Relaxed crystal structures

HfGe (Pnma), relaxed in r2SCAN:
{"group": "Pnma", "cell": {"a": 6.962, "b": 3.914, "c": 5.33}, "sites": [["Hf", "4c", 0.1776, 0.25, 0.1346], ["Ge", "4c", 0.0484, 0.25, 0.6567]]}

HfGe (Cmcm), relaxed in r2SCAN:
{"group": "Cmcm", "cell": {"a": 3.747, "b": 10.025, "c": 3.858}, "sites": [["Hf", "4c", 0, 0.1428, 0.25], ["Ge", "4c", 0, 0.4108, 0.25]]}

HfGe (Pnma), relaxed in r2SCAN:
{"group": "Pnma", "cell": {"a": 14, "b": 3.889, "c": 5.334}, "sites": [["Hf", "4c", 0.2143, 0.25, 0.5122], ["Hf", "4c", 0.9634, 0.25, 0.7515], ["Ge", "4c", 0.1489, 0.25, 0.0346], ["Ge", "4c", 0.899, 0.25, 0.2787]]}

Hf6Ge5 (Ibam), relaxed in r2SCAN:
{"group": "Ibam", "cell": {"a": 17.753, "b": 8.315, "c": 5.529}, "sites": [["Hf", "8j", 0.1432, 0.1152, 0], ["Hf", "8j", 0.4391, 0.2393, 0], ["Hf", "8f", 0.3071, 0, 0.25], ["Ge", "8j", 0.2901, 0.2983, 0], ["Ge", "8j", 0.0698, 0.4016, 0], ["Ge", "4a", 0, 0, 0.25]]}

HfGe (P21/m), relaxed in r2SCAN:
{"group": "P2_1/m", "cell": {"a": 14.256, "b": 3.882, "c": 5.334, "beta": 100.53}, "sites": [["Hf", "2e", 0.0892, 0.25, 0.6717], ["Hf", "2e", 0.3396, 0.25, 0.5546], ["Hf", "2e", 0.8388, 0.25, 0.7956], ["Hf", "2e", 0.5887, 0.25, 0.9095], ["Ge", "2e", 0.0231, 0.25, 0.1686], ["Ge", "2e", 0.2739, 0.25, 0.0465], ["Ge", "2e", 0.7737, 0.25, 0.2912], ["Ge", "2e", 0.524, 0.25, 0.3557]]}

HfGe2 (Fddd), relaxed in r2SCAN:
{"group": "Fddd", "origin": 1, "cell": {"a": 8.911, "b": 5.217, "c": 9.076}, "sites": [["Hf", "8a", 0, 0, 0], ["Ge", "16e", 0.3388, 0, 0]]}

Hf5Ge4 (P41212), relaxed in r2SCAN:
{"group": "P4_12_12", "cell": {"a": 7.161, "c": 13.026}, "sites": [["Hf", "4a", 0.1702, 0.1702, 0], ["Hf", "8b", 0.1556, 0.999, 0.3765], ["Hf", "8b", 0.3406, 0.0003, 0.7779], ["Ge", "8b", 0.3047, 0.035, 0.1819], ["Ge", "8b", 0.3597, 0.3007, 0.3284]]}

HfGe (P21/m), relaxed in r2SCAN:
{"group": "P2_1/m", "cell": {"a": 10.563, "b": 3.897, "c": 5.33, "beta": 96.94}, "sites": [["Hf", "2e", 0.1187, 0.25, 0.3937], ["Hf", "2e", 0.4518, 0.25, 0.2402], ["Hf", "2e", 0.7862, 0.25, 0.0813], ["Ge", "2e", 0.0317, 0.25, 0.8508], ["Ge", "2e", 0.3649, 0.25, 0.7464], ["Ge", "2e", 0.6984, 0.25, 0.5834]]}

Hf15Ge16 (Cm), relaxed in PBEsol:
{"group": "Cm", "cell": {"a": 13.938, "b": 15.362, "c": 5.285, "beta": 90.5}, "sites": [["Hf", "2a", 0.5888, 0, 0.1346], ["Hf", "4b", 0.0882, 0.2465, 0.1307], ["Hf", "2a", 0.3429, 0, 0.3618], ["Hf", "2a", 0.8353, 0, 0.3732], ["Hf", "4b", 0.34, 0.2506, 0.3688], ["Hf", "4b", 0.1621, 0.1251, 0.625], ["Hf", "4b", 0.1605, 0.3725, 0.6324], ["Hf", "4b", 0.4128, 0.125, 0.8633], ["Hf", "4b", 0.4078, 0.3757, 0.865], ["Ge", "2a", 0.0303, 0, 0.711], ["Ge", "2a", 0.526, 0, 0.6538], ["Ge", "4b", 0.0219, 0.2467, 0.6501], ["Ge", "2a", 0.2766, 0, 0.8334], ["Ge", "2a", 0.7714, 0, 0.8477], ["Ge", "4b", 0.2742, 0.2477, 0.8492], ["Ge", "4b", 0.2191, 0.1172, 0.1442], ["Ge", "4b", 0.2249, 0.3735, 0.156], ["Ge", "4b", 0.4768, 0.1266, 0.3415], ["Ge", "4b", 0.4828, 0.3857, 0.3375]]}

Hf7Ge8 (P21), relaxed in PBEsol:
{"group": "P2_1", "cell": {"a": 10.311, "b": 5.27, "c": 10.304, "beta": 93.83}, "sites": [["Hf", "2a", 0.6584, 0.1319, 0.2706], ["Hf", "2a", 0.3996, 0.1346, 0.5299], ["Hf", "2a", 0.1471, 0.1234, 0.7775], ["Hf", "2a", 0.1602, 0.3668, 0.2824], ["Hf", "2a", 0.9, 0.3743, 0.5296], ["Hf", "2a", 0.6463, 0.3749, 0.7705], ["Hf", "2a", 0.4058, 0.3715, 0.0315], ["Ge", "2a", 0.8565, 0.6961, 0.9647], ["Ge", "2a", 0.5905, 0.6535, 0.2048], ["Ge", "2a", 0.3374, 0.6566, 0.4655], ["Ge", "2a", 0.0781, 0.6421, 0.7278], ["Ge", "2a", 0.0908, 0.8296, 0.1888], ["Ge", "2a", 0.8392, 0.8537, 0.4564], ["Ge", "2a", 0.5795, 0.8498, 0.7083], ["Ge", "2a", 0.3142, 0.8438, 0.9678]]}

Hf17Ge18 (P21), relaxed in PBEsol:
{"group": "P2_1", "cell": {"a": 10.374, "b": 5.284, "c": 23.699, "beta": 101.9}, "sites": [["Hf", "2a", 0.6966, 0.131, 0.1208], ["Hf", "2a", 0.472, 0.1333, 0.2339], ["Hf", "2a", 0.2452, 0.1356, 0.3449], ["Hf", "2a", 0.0176, 0.136, 0.4559], ["Hf", "2a", 0.7905, 0.1358, 0.5683], ["Hf", "2a", 0.5628, 0.1346, 0.6783], ["Hf", "2a", 0.3354, 0.1346, 0.7908], ["Hf", "2a", 0.1162, 0.1215, 0.9007], ["Hf", "2a", 0.1997, 0.3618, 0.1244], ["Hf", "2a", 0.9709, 0.3689, 0.2317], ["Hf", "2a", 0.7453, 0.3666, 0.3447], ["Hf", "2a", 0.5175, 0.3674, 0.4561], ["Hf", "2a", 0.29, 0.3663, 0.5675], ["Hf", "2a", 0.0633, 0.3666, 0.6791], ["Hf", "2a", 0.8368, 0.3685, 0.7933], ["Hf", "2a", 0.6138, 0.3716, 0.8988], ["Hf", "2a", 0.4111, 0.3688, 0.0136], ["Ge", "2a", 0.8499, 0.6908, 0.9848], ["Ge", "2a", 0.6195, 0.6523, 0.0914], ["Ge", "2a", 0.4006, 0.6542, 0.2055], ["Ge", "2a", 0.1729, 0.6604, 0.3141], ["Ge", "2a", 0.9466, 0.6571, 0.4269], ["Ge", "2a", 0.7191, 0.6581, 0.5384], ["Ge", "2a", 0.4911, 0.6564, 0.6496], ["Ge", "2a", 0.2647, 0.657, 0.7615], ["Ge", "2a", 0.041, 0.6374, 0.8807], ["Ge", "2a", 0.3103, 0.8404, 0.9853], ["Ge", "2a", 0.1168, 0.823, 0.0821], ["Ge", "2a", 0.9006, 0.8528, 0.203], ["Ge", "2a", 0.6734, 0.8443, 0.3154], ["Ge", "2a", 0.4463, 0.8462, 0.4272], ["Ge", "2a", 0.2188, 0.8445, 0.5382], ["Ge", "2a", 0.9918, 0.8455, 0.651], ["Ge", "2a", 0.7659, 0.8429, 0.7607], ["Ge", "2a", 0.5391, 0.847, 0.8713]]}

Hf17Ge18 (P21), relaxed in r2SCAN:
{"group": "P2_1", "cell": {"a": 10.451, "b": 5.315, "c": 23.865, "beta": 101.77}, "sites": [["Hf", "2a", 0.6965, 0.131, 0.121], ["Hf", "2a", 0.4712, 0.1324, 0.2341], ["Hf", "2a", 0.2448, 0.1347, 0.3449], ["Hf", "2a", 0.0175, 0.1353, 0.456], ["Hf", "2a", 0.7908, 0.1352, 0.5681], ["Hf", "2a", 0.5634, 0.1342, 0.6783], ["Hf", "2a", 0.3364, 0.1335, 0.7909], ["Hf", "2a", 0.1176, 0.1201, 0.901], ["Hf", "2a", 0.1986, 0.3609, 0.1243], ["Hf", "2a", 0.97, 0.368, 0.2321], ["Hf", "2a", 0.7449, 0.3654, 0.3448], ["Hf", "2a", 0.5174, 0.3664, 0.4561], ["Hf", "2a", 0.2903, 0.3653, 0.5676], ["Hf", "2a", 0.0638, 0.3655, 0.679], ["Hf", "2a", 0.8372, 0.3682, 0.7924], ["Hf", "2a", 0.6148, 0.3677, 0.8988], ["Hf", "2a", 0.4103, 0.3675, 0.0139], ["Ge", "2a", 0.8438, 0.6689, 0.9837], ["Ge", "2a", 0.619, 0.6533, 0.0916], ["Ge", "2a", 0.4001, 0.6536, 0.2057], ["Ge", "2a", 0.1728, 0.6594, 0.3147], ["Ge", "2a", 0.9466, 0.6568, 0.4271], ["Ge", "2a", 0.7195, 0.6577, 0.5385], ["Ge", "2a", 0.4919, 0.6564, 0.6496], ["Ge", "2a", 0.2657, 0.6564, 0.7615], ["Ge", "2a", 0.0417, 0.638, 0.8799], ["Ge", "2a", 0.3155, 0.8376, 0.9853], ["Ge", "2a", 0.1163, 0.8224, 0.0842], ["Ge", "2a", 0.9001, 0.8507, 0.2033], ["Ge", "2a", 0.6731, 0.8428, 0.3155], ["Ge", "2a", 0.4463, 0.8449, 0.4273], ["Ge", "2a", 0.2192, 0.8434, 0.5384], ["Ge", "2a", 0.9925, 0.844, 0.6509], ["Ge", "2a", 0.767, 0.8427, 0.7608], ["Ge", "2a", 0.5404, 0.8439, 0.8713]]}

Hf17Ge18 (Cmcm), relaxed in r2SCAN:
{"group": "Cmcm", "cell": {"a": 3.761, "b": 175.548, "c": 3.838}, "sites": [["Hf", "4c", 0, 0.0082, 0.25], ["Hf", "4c", 0, 0.5367, 0.25], ["Hf", "4c", 0, 0.0653, 0.25], ["Hf", "4c", 0, 0.5939, 0.25], ["Hf", "4c", 0, 0.1224, 0.25], ["Hf", "4c", 0, 0.651, 0.25], ["Hf", "4c", 0, 0.1796, 0.25], ["Hf", "4c", 0, 0.7081, 0.25], ["Hf", "4c", 0, 0.2378, 0.25], ["Hf", "4c", 0, 0.4796, 0.25], ["Hf", "4c", 0, 0.951, 0.25], ["Hf", "4c", 0, 0.4224, 0.25], ["Hf", "4c", 0, 0.8939, 0.25], ["Hf", "4c", 0, 0.3653, 0.25], ["Hf", "4c", 0, 0.8367, 0.25], ["Hf", "4c", 0, 0.3081, 0.25], ["Hf", "4c", 0, 0.7795, 0.25], ["Ge", "4c", 0, 0.4949, 0.25], ["Ge", "4c", 0, 0.0234, 0.25], ["Ge", "4c", 0, 0.552, 0.25], ["Ge", "4c", 0, 0.0806, 0.25], ["Ge", "4c", 0, 0.6092, 0.25], ["Ge", "4c", 0, 0.1377, 0.25], ["Ge", "4c", 0, 0.6663, 0.25], ["Ge", "4c", 0, 0.1949, 0.25], ["Ge", "4c", 0, 0.7234, 0.25], ["Ge", "4c", 0, 0.9663, 0.25], ["Ge", "4c", 0, 0.4377, 0.25], ["Ge", "4c", 0, 0.9092, 0.25], ["Ge", "4c", 0, 0.3806, 0.25], ["Ge", "4c", 0, 0.852, 0.25], ["Ge", "4c", 0, 0.3234, 0.25], ["Ge", "4c", 0, 0.7949, 0.25], ["Ge", "4c", 0, 0.2663, 0.25], ["Ge", "4c", 0, 0.7501, 0.25]]}
